Relaxed structures: Sb2AgTe4

In Sb2AgTe4, every Ag atom was replaced by Na, Cu or Au. Each began in the structure of Sb2AgTe4, and the atoms and the lattice relaxed within its symmetry.

Sb2AgTe4 (P3m1), unstable to distortion according to a learned potential, relaxed in LDA (SIESTA):
{"group": "P3m1", "cell": {"a": 4.029, "c": 15.148}, "sites": [["Ag", "1a", 0, 0, 0.0102], ["Sb", "1a", 0, 0, 0.2594], ["Sb", "1b", "1/3", "2/3", 0.6996], ["Te", "1a", 0, 0, 0.5695], ["Te", "1a", 0, 0, 0.8335], ["Te", "1b", "1/3", "2/3", 0.1111], ["Te", "1b", "1/3", "2/3", 0.3846]]}

Sb2NaTe4 (P3m1), unstable to distortion according to a learned potential, relaxed in rev-vdW-DF2 (VASP):
{"group": "P3m1", "cell": {"a": 4.079, "c": 16.106}, "sites": [["Na", "1a", 0, 0, 0.0064], ["Sb", "1a", 0, 0, 0.2659], ["Sb", "1b", "1/3", "2/3", 0.6909], ["Te", "1a", 0, 0, 0.569], ["Te", "1a", 0, 0, 0.8186], ["Te", "1b", "1/3", "2/3", 0.1325], ["Te", "1b", "1/3", "2/3", 0.3848]]}

Sb2NaTe4 (P3m1), unstable to distortion according to a learned potential, relaxed in LDA (SIESTA):
{"group": "P3m1", "cell": {"a": 4.042, "c": 15.834}, "sites": [["Na", "1a", 0, 0, 0.007], ["Sb", "1a", 0, 0, 0.2662], ["Sb", "1b", "1/3", "2/3", 0.6903], ["Te", "1a", 0, 0, 0.5664], ["Te", "1a", 0, 0, 0.8187], ["Te", "1b", "1/3", "2/3", 0.1321], ["Te", "1b", "1/3", "2/3", 0.3871]]}

Sb2CuTe4 (P3m1), unstable to distortion according to a learned potential, relaxed in rev-vdW-DF2 (VASP):
{"group": "P3m1", "cell": {"a": 4.032, "c": 14.944}, "sites": [["Cu", "1a", 0, 0, 0.0159], ["Sb", "1a", 0, 0, 0.2526], ["Sb", "1b", "1/3", "2/3", 0.7085], ["Te", "1a", 0, 0, 0.5756], ["Te", "1a", 0, 0, 0.8473], ["Te", "1b", "1/3", "2/3", 0.0882], ["Te", "1b", "1/3", "2/3", 0.3797]]}

Sb2CuTe4 (P3m1), unstable to distortion according to a learned potential, relaxed in LDA (SIESTA):
{"group": "P3m1", "cell": {"a": 4.002, "c": 14.701}, "sites": [["Cu", "1a", 0, 0, 0.0171], ["Sb", "1a", 0, 0, 0.2525], ["Sb", "1b", "1/3", "2/3", 0.7079], ["Te", "1a", 0, 0, 0.5728], ["Te", "1a", 0, 0, 0.8469], ["Te", "1b", "1/3", "2/3", 0.089], ["Te", "1b", "1/3", "2/3", 0.3818]]}

Sb2AuTe4 (P3m1), unstable to distortion according to a learned potential, relaxed in rev-vdW-DF2 (VASP):
{"group": "P3m1", "cell": {"a": 4.073, "c": 15.225}, "sites": [["Au", "1a", 0, 0, 0.0091], ["Sb", "1a", 0, 0, 0.26], ["Sb", "1b", "1/3", "2/3", 0.7005], ["Te", "1a", 0, 0, 0.5719], ["Te", "1a", 0, 0, 0.8361], ["Te", "1b", "1/3", "2/3", 0.1062], ["Te", "1b", "1/3", "2/3", 0.3841]]}

Sb2AuTe4 (P3m1), unstable to distortion according to a learned potential, relaxed in LDA (SIESTA):
{"group": "P3m1", "cell": {"a": 4.034, "c": 15.055}, "sites": [["Au", "1a", 0, 0, 0.0096], ["Sb", "1a", 0, 0, 0.2608], ["Sb", "1b", "1/3", "2/3", 0.6996], ["Te", "1a", 0, 0, 0.5691], ["Te", "1a", 0, 0, 0.8347], ["Te", "1b", "1/3", "2/3", 0.1076], ["Te", "1b", "1/3", "2/3", 0.3864]]}

Sb2CuTe4 (P3m1), held on the lattice of Sb2AgTe4, relaxed in r2SCAN+rVV10 (VASP):
{"group": "P3m1", "cell": {"a": 4.064, "c": 15.429}, "sites": [["Cu", "1a", 0, 0, 0.0155], ["Sb", "1a", 0, 0, 0.2433], ["Sb", "1b", "1/3", "2/3", 0.7179], ["Te", "1a", 0, 0, 0.5921], ["Te", "1a", 0, 0, 0.8522], ["Te", "1b", "1/3", "2/3", 0.0831], ["Te", "1b", "1/3", "2/3", 0.3639]]}

Sb2CuTe4 (P3m1), held on the lattice of Sb2AgTe4, relaxed in rev-vdW-DF2 (VASP):
{"group": "P3m1", "cell": {"a": 4.064, "c": 15.388}, "sites": [["Cu", "1a", 0, 0, 0.0155], ["Sb", "1a", 0, 0, 0.2473], ["Sb", "1b", "1/3", "2/3", 0.7133], ["Te", "1a", 0, 0, 0.5852], ["Te", "1a", 0, 0, 0.8503], ["Te", "1b", "1/3", "2/3", 0.0861], ["Te", "1b", "1/3", "2/3", 0.3702]]}

Sb2CuTe4 (P3m1), held on the lattice of Sb2AgTe4, relaxed in LDA (SIESTA):
{"group": "P3m1", "cell": {"a": 4.029, "c": 15.15}, "sites": [["Cu", "1a", 0, 0, 0.0164], ["Sb", "1a", 0, 0, 0.2484], ["Sb", "1b", "1/3", "2/3", 0.712], ["Te", "1a", 0, 0, 0.5814], ["Te", "1a", 0, 0, 0.8494], ["Te", "1b", "1/3", "2/3", 0.0868], ["Te", "1b", "1/3", "2/3", 0.3735]]}
